Relaxed point defects in V5O9 (P-1)

Each is one defect in a periodic cell, named by the atoms that it adds and removes. Nearby atoms may have rearranged, and its site needn't be the most stable one. Unless it was free, the lattice is the bulk crystal's, which may come from another functional.

One O vacancy (O53V30, net moment 44 μB), relaxed in r2SCAN:
83
Lattice="0.1427 4.24 -7.7274 7.7869 6.6092 0.0032 8.6659 -6.5606 -0.0041" pbc="T T T"
V 5.599 4.241 -7.7
V 6.786 7.536 -7.696
V 12.263 7.521 -7.693
O 8.325 2.041 -7.578
O 10.615 8.591 -7.572
O 13.781 2.065 -7.516
O 5.586 2.385 -7.11
O 11.145 2.552 -7.106
O 7.883 9.011 -7.1
O 7.266 4.401 -6.686
O 1.746 4.314 -6.647
O 9.997 4.806 -6.251
O 7.594 -1.802 -6.22
V 11.486 -0.852 -6.154
V 1.692 2.478 -6.167
V 7.208 2.604 -6.194
O 4.489 4.756 -6.168
V 8.333 5.84 -6.162
V 6.194 -0.552 -6.069
V 12.65 2.287 -6.062
O 4.45 0.159 -5.87
O 9.933 0.346 -5.867
O 6.729 6.888 -5.862
O 7.12 0.81 -5.26
O 12.546 0.671 -5.226
O 9.378 7.337 -5.246
O 3.294 2.684 -4.905
O 8.79 2.742 -4.89
O 14.258 2.698 -4.911
O 11.804 3.372 -4.691
O 9.36 -3.273 -4.472
V 7.763 -2.531 -4.496
O 6.205 3.319 -4.507
V 10.105 4.133 -4.507
V 3.467 0.791 -4.425
V 8.982 0.843 -4.427
V 14.43 0.808 -4.415
V 4.618 4.055 -4.436
O 11.438 -1.451 -4.165
O 5.987 -1.437 -4.198
O 8.268 5.16 -4.208
O 8.332 -0.837 -3.571
O 10.65 5.734 -3.551
O 5.156 5.71 -3.512
V 2.17 3.463 -3.27
V 13.119 3.529 -3.26
V 8.838 6.779 -3.269
V 6.553 0.179 -3.211
V 12.007 0.175 -3.213
O 4.951 0.969 -3.248
O 10.428 1.037 -3.198
V 7.67 3.543 -3.245
O 7.246 7.575 -3.214
O 2.36 1.556 -2.824
O 7.821 1.609 -2.834
O 13.298 1.598 -2.834
O 7.186 -3.066 -2.521
O 4.049 3.53 -2.493
O 9.527 3.582 -2.497
O 9.873 -2.605 -1.856
O 12.161 3.96 -1.871
O 6.688 3.981 -1.848
V 8.183 -1.551 -1.658
V 3.962 1.738 -1.563
V 14.924 1.738 -1.585
V 9.42 1.821 -1.616
V 5.033 5.085 -1.559
V 10.519 5.122 -1.586
O 6.545 -0.521 -1.524
O 12.05 -0.488 -1.453
O 8.865 6.099 -1.525
O 3.826 -0.08 -1.071
O 9.246 -0.067 -1.114
O 14.804 -0.081 -1.08
O 8.72 -4.716 -0.588
O 11.03 1.809 -0.583
O 5.53 1.861 -0.595
O 6.003 -4.374 -0.153
O 2.814 2.262 -0.16
O 8.308 2.3 -0.19
V 10.705 -0.002 -0.127
V 9.821 -3.276 -0.003
V 16.428 0.048 -0.032
